Relaxed surfaces of NaTaW2N4 (P63/mmc)

Miller indices refer to the conventional cell with roughly a = 2.9 Å, c = 23.1 Å. A slab's termination, or an adsorbate's site, needn't be the most stable one. Unless it was free, the lattice is the bulk crystal's, which may come from another functional.

A (0001) slab (16 N, 4 Na, 4 Ta and 8 W atoms), relaxed in RPBE:
32
Lattice="2.938 0 0 0 5.0888 0 0 0 38.4493" pbc="T T F"
Na 0 0.004 7.622
N 0 1.692 9.246
N 1.469 4.242 9.226
W 0 3.382 10.42
W 1.469 0.855 10.451
N 0 1.697 11.888
N 1.469 4.236 11.877
Ta 1.469 0.846 13.338
Ta 0 3.392 13.332
N 0 1.696 14.802
N 1.469 4.239 14.799
W 1.469 0.847 16.23
W 0 3.391 16.228
N 0 1.695 17.448
N 1.469 4.239 17.448
Na 0 0 19.225
Na 1.469 2.545 19.225
N 1.469 0.849 21.001
N 0 3.394 21.002
W 0 1.698 22.22
W 1.469 4.242 22.221
N 1.469 0.849 23.648
N 0 3.395 23.65
Ta 0 1.699 25.112
Ta 1.469 4.241 25.117
N 1.469 0.847 26.561
N 0 3.397 26.572
W 0 1.689 27.998
W 1.469 4.251 28.029
N 1.469 0.852 29.203
N 0 3.391 29.224
Na 1.469 2.54 30.828

A (0001) slab with O added as an adsorbate (64 N, 16 Na, 1 O, 16 Ta and 32 W atoms), relaxed in RPBE with the first 68 atoms held:
129
Lattice="5.876 5.0888 0 -5.876 5.0888 0 0 0 38.4493" pbc="T T F"
Na 0 0.004 6.372
Na -2.938 5.093 6.372
Na 0 5.093 6.372
Na 2.938 5.093 6.372
N 0 1.692 7.996
N -4.407 4.242 7.976
N -1.469 4.242 7.976
N 1.469 4.242 7.976
N 4.407 4.242 7.976
N -2.938 6.781 7.996
N 0 6.781 7.996
N 2.938 6.781 7.996
W -2.938 3.382 9.17
W 0 3.382 9.17
W 2.938 3.382 9.17
W -4.407 5.944 9.201
W -1.469 5.944 9.201
W 1.469 5.944 9.201
W 4.407 5.944 9.201
W 0 8.471 9.17
N 0 1.697 10.638
N -4.407 4.236 10.627
N -1.469 4.236 10.627
N 1.469 4.236 10.627
N 4.407 4.236 10.627
N -2.938 6.786 10.638
N 0 6.786 10.638
N 2.938 6.786 10.638
Ta -2.938 3.392 12.082
Ta 0 3.392 12.082
Ta 2.938 3.392 12.082
Ta -4.407 5.935 12.088
Ta -1.469 5.935 12.088
Ta 1.469 5.935 12.088
Ta 4.407 5.935 12.088
Ta 0 8.481 12.082
N -4.407 4.239 13.549
N -1.469 4.239 13.549
N 1.469 4.239 13.549
N 4.407 4.239 13.549
N 0 1.696 13.552
N -2.938 6.784 13.552
N 0 6.784 13.552
N 2.938 6.784 13.552
W -2.938 3.391 14.978
W 0 3.391 14.978
W 2.938 3.391 14.978
W -4.407 5.936 14.98
W -1.469 5.936 14.98
W 1.469 5.936 14.98
W 4.407 5.936 14.98
W 0 8.48 14.978
N 0 1.695 16.198
N -4.407 4.239 16.198
N -1.469 4.239 16.198
N 1.469 4.239 16.198
N 4.407 4.239 16.198
N -2.938 6.784 16.198
N 0 6.784 16.198
N 2.938 6.784 16.198
Na 0 0 17.975
Na -1.469 2.545 17.975
Na 1.469 2.545 17.975
Na -2.938 5.089 17.975
Na 0 5.089 17.975
Na 2.938 5.089 17.975
Na -1.469 7.633 17.975
Na 1.469 7.633 17.975
N -2.938 3.398 19.754
N 0 3.398 19.755
N 2.938 3.398 19.754
N -4.407 5.942 19.757
N -1.469 5.942 19.757
N 1.469 5.943 19.753
N 4.407 5.943 19.753
N 0 8.487 19.755
W -0.001 1.702 20.972
W -4.407 4.246 20.974
W -1.469 4.246 20.974
W 1.469 4.247 20.971
W 4.407 4.247 20.971
W -2.938 6.791 20.974
W 0.001 6.791 20.972
W 2.938 6.791 20.97
N -2.938 3.4 22.399
N -0.001 3.399 22.398
N 2.938 3.398 22.398
N -4.407 5.942 22.399
N -1.469 5.942 22.399
N 1.469 5.943 22.395
N 4.407 5.943 22.395
N 0.001 8.488 22.398
Ta 0.001 1.703 23.864
Ta -4.407 4.248 23.87
Ta -1.469 4.248 23.87
Ta 1.468 4.247 23.862
Ta 4.408 4.247 23.862
Ta -2.938 6.791 23.869
Ta -0.001 6.792 23.864
Ta 2.938 6.791 23.858
N -2.938 3.401 25.318
N -0.001 3.398 25.322
N 2.938 3.395 25.315
N -4.405 5.945 25.313
N -1.471 5.945 25.313
N 1.466 5.943 25.3
N 4.41 5.943 25.3
N 0.001 8.487 25.322
W 2.938 6.786 26.742
W 0.01 1.701 26.778
W 1.47 4.248 26.754
W 4.406 4.248 26.754
W -4.407 4.251 26.789
W -1.469 4.251 26.789
W -2.938 6.789 26.812
W -0.01 6.79 26.778
N -4.413 5.947 27.939
N -1.463 5.947 27.939
N 1.469 5.942 27.914
N 4.407 5.942 27.914
N -2.938 3.385 27.961
N 0.007 3.401 27.978
N 2.938 3.415 27.96
N -0.007 8.49 27.978
Na -1.507 2.398 29.756
Na 1.496 4.455 29.843
Na 4.38 4.455 29.843
Na 1.507 7.487 29.756
O 2.938 5.976 30.765

A (0001) slab with O added as an adsorbate (64 N, 16 Na, 1 O, 16 Ta and 32 W atoms), relaxed in RPBE with the first 68 atoms held:
129
Lattice="5.876 5.0888 0 -5.876 5.0888 0 0 0 38.4493" pbc="T T F"
Na 0 0.004 6.372
Na -2.938 5.093 6.372
Na 0 5.093 6.372
Na 2.938 5.093 6.372
N 0 1.692 7.996
N -4.407 4.242 7.976
N -1.469 4.242 7.976
N 1.469 4.242 7.976
N 4.407 4.242 7.976
N -2.938 6.781 7.996
N 0 6.781 7.996
N 2.938 6.781 7.996
W -2.938 3.382 9.17
W 0 3.382 9.17
W 2.938 3.382 9.17
W -4.407 5.944 9.201
W -1.469 5.944 9.201
W 1.469 5.944 9.201
W 4.407 5.944 9.201
W 0 8.471 9.17
N 0 1.697 10.638
N -4.407 4.236 10.627
N -1.469 4.236 10.627
N 1.469 4.236 10.627
N 4.407 4.236 10.627
N -2.938 6.786 10.638
N 0 6.786 10.638
N 2.938 6.786 10.638
Ta -2.938 3.392 12.082
Ta 0 3.392 12.082
Ta 2.938 3.392 12.082
Ta -4.407 5.935 12.088
Ta -1.469 5.935 12.088
Ta 1.469 5.935 12.088
Ta 4.407 5.935 12.088
Ta 0 8.481 12.082
N -4.407 4.239 13.549
N -1.469 4.239 13.549
N 1.469 4.239 13.549
N 4.407 4.239 13.549
N 0 1.696 13.552
N -2.938 6.784 13.552
N 0 6.784 13.552
N 2.938 6.784 13.552
W -2.938 3.391 14.978
W 0 3.391 14.978
W 2.938 3.391 14.978
W -4.407 5.936 14.98
W -1.469 5.936 14.98
W 1.469 5.936 14.98
W 4.407 5.936 14.98
W 0 8.48 14.978
N 0 1.695 16.198
N -4.407 4.239 16.198
N -1.469 4.239 16.198
N 1.469 4.239 16.198
N 4.407 4.239 16.198
N -2.938 6.784 16.198
N 0 6.784 16.198
N 2.938 6.784 16.198
Na 0 0 17.975
Na -1.469 2.545 17.975
Na 1.469 2.545 17.975
Na -2.938 5.089 17.975
Na 0 5.089 17.975
Na 2.938 5.089 17.975
Na -1.469 7.633 17.975
Na 1.469 7.633 17.975
N -2.938 3.389 19.754
N 0 3.39 19.752
N 2.938 3.39 19.752
N -4.407 5.933 19.751
N -1.468 5.934 19.753
N 1.469 5.935 19.755
N 4.406 5.934 19.753
N 0 8.478 19.754
W 0 1.693 20.968
W -4.407 4.237 20.97
W -1.469 4.238 20.971
W 1.469 4.238 20.97
W 4.407 4.238 20.971
W -2.938 6.782 20.968
W 0 6.782 20.973
W 2.938 6.782 20.973
N -2.938 3.388 22.399
N -0.001 3.39 22.395
N 2.939 3.39 22.395
N -4.407 5.933 22.393
N -1.467 5.933 22.397
N 1.469 5.935 22.399
N 4.405 5.933 22.397
N 0 8.477 22.399
Ta -0.001 1.693 23.856
Ta -4.407 4.235 23.862
Ta -1.47 4.238 23.867
Ta 1.469 4.238 23.861
Ta 4.408 4.238 23.867
Ta -2.937 6.781 23.856
Ta 0.001 6.781 23.871
Ta 2.937 6.781 23.871
N -2.938 3.387 25.319
N -0.003 3.39 25.307
N 2.941 3.39 25.307
N -4.407 5.933 25.292
N -1.466 5.932 25.313
N 1.469 5.935 25.319
N 4.404 5.932 25.313
N 0 8.476 25.319
W 0.003 1.694 26.743
W -2.941 6.782 26.743
W -4.407 4.233 26.765
W -1.473 4.238 26.787
W 1.469 4.234 26.75
W 4.411 4.238 26.787
W 0.003 6.777 26.805
W 2.935 6.777 26.805
N -0.002 3.383 27.944
N 2.94 3.383 27.944
N -4.407 5.948 27.902
N -1.474 5.927 27.946
N 4.412 5.927 27.946
N -2.943 3.393 27.966
N 1.469 5.916 27.962
N 0.005 8.481 27.966
Na 1.469 3.995 29.832
Na -0.579 1.908 29.859
Na -4.407 4.688 29.898
Na -2.359 6.997 29.859
O 1.469 1.8 30.798

A (0001) slab with O added as an adsorbate (64 N, 16 Na, 1 O, 16 Ta and 32 W atoms), relaxed in RPBE with the first 68 atoms held:
129
Lattice="5.876 5.0888 0 -5.876 5.0888 0 0 0 38.4493" pbc="T T F"
Na 0 0.004 6.372
Na -2.938 5.093 6.372
Na 0 5.093 6.372
Na 2.938 5.093 6.372
N 0 1.692 7.996
N -4.407 4.242 7.976
N -1.469 4.242 7.976
N 1.469 4.242 7.976
N 4.407 4.242 7.976
N -2.938 6.781 7.996
N 0 6.781 7.996
N 2.938 6.781 7.996
W -2.938 3.382 9.17
W 0 3.382 9.17
W 2.938 3.382 9.17
W -4.407 5.944 9.201
W -1.469 5.944 9.201
W 1.469 5.944 9.201
W 4.407 5.944 9.201
W 0 8.471 9.17
N 0 1.697 10.638
N -4.407 4.236 10.627
N -1.469 4.236 10.627
N 1.469 4.236 10.627
N 4.407 4.236 10.627
N -2.938 6.786 10.638
N 0 6.786 10.638
N 2.938 6.786 10.638
Ta -2.938 3.392 12.082
Ta 0 3.392 12.082
Ta 2.938 3.392 12.082
Ta -4.407 5.935 12.088
Ta -1.469 5.935 12.088
Ta 1.469 5.935 12.088
Ta 4.407 5.935 12.088
Ta 0 8.481 12.082
N -4.407 4.239 13.549
N -1.469 4.239 13.549
N 1.469 4.239 13.549
N 4.407 4.239 13.549
N 0 1.696 13.552
N -2.938 6.784 13.552
N 0 6.784 13.552
N 2.938 6.784 13.552
W -2.938 3.391 14.978
W 0 3.391 14.978
W 2.938 3.391 14.978
W -4.407 5.936 14.98
W -1.469 5.936 14.98
W 1.469 5.936 14.98
W 4.407 5.936 14.98
W 0 8.48 14.978
N 0 1.695 16.198
N -4.407 4.239 16.198
N -1.469 4.239 16.198
N 1.469 4.239 16.198
N 4.407 4.239 16.198
N -2.938 6.784 16.198
N 0 6.784 16.198
N 2.938 6.784 16.198
Na 0 0 17.975
Na -1.469 2.545 17.975
Na 1.469 2.545 17.975
Na -2.938 5.089 17.975
Na 0 5.089 17.975
Na 2.938 5.089 17.975
Na -1.469 7.633 17.975
Na 1.469 7.633 17.975
N -2.937 3.395 19.757
N 0 3.396 19.753
N 2.939 3.395 19.752
N -4.406 5.939 19.753
N -1.467 5.939 19.754
N 1.47 5.941 19.755
N 4.407 5.94 19.754
N 0.001 8.483 19.756
W 0 1.699 20.969
W -4.406 4.243 20.972
W -1.468 4.244 20.972
W 1.47 4.244 20.969
W 4.408 4.244 20.971
W -2.937 6.788 20.968
W 0.001 6.788 20.973
W 2.939 6.788 20.973
N -2.937 3.395 22.401
N -0.001 3.397 22.396
N 2.94 3.396 22.394
N -4.406 5.939 22.396
N -1.467 5.94 22.399
N 1.47 5.942 22.399
N 4.407 5.941 22.398
N 0.002 8.484 22.399
Ta 0 1.7 23.858
Ta -4.406 4.243 23.866
Ta -1.469 4.245 23.869
Ta 1.47 4.246 23.859
Ta 4.409 4.245 23.863
Ta -2.936 6.788 23.857
Ta 0.001 6.789 23.871
Ta 2.939 6.79 23.873
N -2.936 3.395 25.323
N 0 3.399 25.309
N 2.94 3.399 25.298
N -4.407 5.938 25.301
N -1.465 5.939 25.322
N 1.471 5.943 25.317
N 4.407 5.944 25.314
N 0.001 8.484 25.318
W 0.003 1.704 26.749
W 1.47 4.243 26.749
W -2.942 6.79 26.743
W -4.41 4.236 26.781
W -1.466 4.245 26.79
W 4.412 4.252 26.775
W 0.004 6.782 26.795
W 2.942 6.789 26.811
N 2.939 3.396 27.915
N -4.411 5.942 27.917
N -2.936 3.403 27.962
N 0.013 3.392 27.954
N -1.479 5.943 27.967
N 1.471 5.927 27.958
N 4.424 5.943 27.957
N -0.008 8.484 27.958
Na 0.168 1.657 29.835
Na 1.694 4.203 29.846
Na -3.09 5.165 29.768
Na -1.584 7.685 29.757
O 2.232 2.132 30.748

A (0001) slab (64 N, 16 Na, 16 Ta and 32 W atoms), relaxed in RPBE with the first 68 atoms held:
128
Lattice="5.876 5.0888 0 -5.876 5.0888 0 0 0 38.4493" pbc="T T F"
Na 0 0.004 6.372
Na -2.938 5.093 6.372
Na 0 5.093 6.372
Na 2.938 5.093 6.372
N 0 1.692 7.996
N -4.407 4.242 7.976
N -1.469 4.242 7.976
N 1.469 4.242 7.976
N 4.407 4.242 7.976
N -2.938 6.781 7.996
N 0 6.781 7.996
N 2.938 6.781 7.996
W -2.938 3.382 9.17
W 0 3.382 9.17
W 2.938 3.382 9.17
W -4.407 5.944 9.201
W -1.469 5.944 9.201
W 1.469 5.944 9.201
W 4.407 5.944 9.201
W 0 8.471 9.17
N 0 1.697 10.638
N -4.407 4.236 10.627
N -1.469 4.236 10.627
N 1.469 4.236 10.627
N 4.407 4.236 10.627
N -2.938 6.786 10.638
N 0 6.786 10.638
N 2.938 6.786 10.638
Ta -2.938 3.392 12.082
Ta 0 3.392 12.082
Ta 2.938 3.392 12.082
Ta -4.407 5.935 12.088
Ta -1.469 5.935 12.088
Ta 1.469 5.935 12.088
Ta 4.407 5.935 12.088
Ta 0 8.481 12.082
N -4.407 4.239 13.549
N -1.469 4.239 13.549
N 1.469 4.239 13.549
N 4.407 4.239 13.549
N 0 1.696 13.552
N -2.938 6.784 13.552
N 0 6.784 13.552
N 2.938 6.784 13.552
W -2.938 3.391 14.978
W 0 3.391 14.978
W 2.938 3.391 14.978
W -4.407 5.936 14.98
W -1.469 5.936 14.98
W 1.469 5.936 14.98
W 4.407 5.936 14.98
W 0 8.48 14.978
N 0 1.695 16.198
N -4.407 4.239 16.198
N -1.469 4.239 16.198
N 1.469 4.239 16.198
N 4.407 4.239 16.198
N -2.938 6.784 16.198
N 0 6.784 16.198
N 2.938 6.784 16.198
Na 0 0 17.975
Na -1.469 2.545 17.975
Na 1.469 2.545 17.975
Na -2.938 5.089 17.975
Na 0 5.089 17.975
Na 2.938 5.089 17.975
Na -1.469 7.633 17.975
Na 1.469 7.633 17.975
N -2.938 3.394 19.752
N 0 3.394 19.751
N 2.938 3.393 19.751
N -4.407 5.938 19.752
N -1.469 5.938 19.752
N 1.469 5.938 19.751
N 4.407 5.938 19.751
N 0 8.482 19.751
W 0 1.697 20.97
W -4.407 4.242 20.971
W -1.469 4.242 20.971
W 1.469 4.242 20.97
W 4.407 4.242 20.97
W -2.938 6.786 20.971
W 0 6.786 20.97
W 2.938 6.786 20.97
N -2.938 3.394 22.399
N 0 3.394 22.398
N 2.938 3.393 22.398
N -4.407 5.938 22.399
N -1.469 5.938 22.399
N 1.469 5.939 22.398
N 4.407 5.939 22.398
N 0 8.483 22.398
Ta 0 1.698 23.863
Ta -4.406 4.242 23.866
Ta -1.47 4.242 23.866
Ta 1.469 4.242 23.86
Ta 4.407 4.242 23.86
Ta -2.938 6.786 23.866
Ta 0 6.787 23.863
Ta 2.938 6.787 23.863
N -2.938 3.399 25.322
N -0.004 3.394 25.316
N 2.938 3.387 25.316
N -4.403 5.94 25.312
N -1.473 5.94 25.312
N 1.466 5.938 25.315
N 4.41 5.938 25.315
N 0.004 8.482 25.316
W 1.47 4.243 26.743
W 4.406 4.243 26.743
W 0.01 1.691 26.766
W -4.404 4.253 26.774
W -1.472 4.253 26.774
W -2.938 6.784 26.798
W -0.01 6.78 26.766
W 2.938 6.779 26.756
N -4.415 5.941 27.948
N -1.461 5.941 27.948
N -2.938 3.386 27.974
N 0.007 3.397 27.959
N 2.938 3.411 27.972
N 1.473 5.93 27.964
N 4.403 5.93 27.964
N -0.007 8.486 27.959
Na -1.395 2.559 29.593
Na 1.395 7.647 29.593
Na 1.379 4.206 29.696
Na 4.497 4.206 29.696
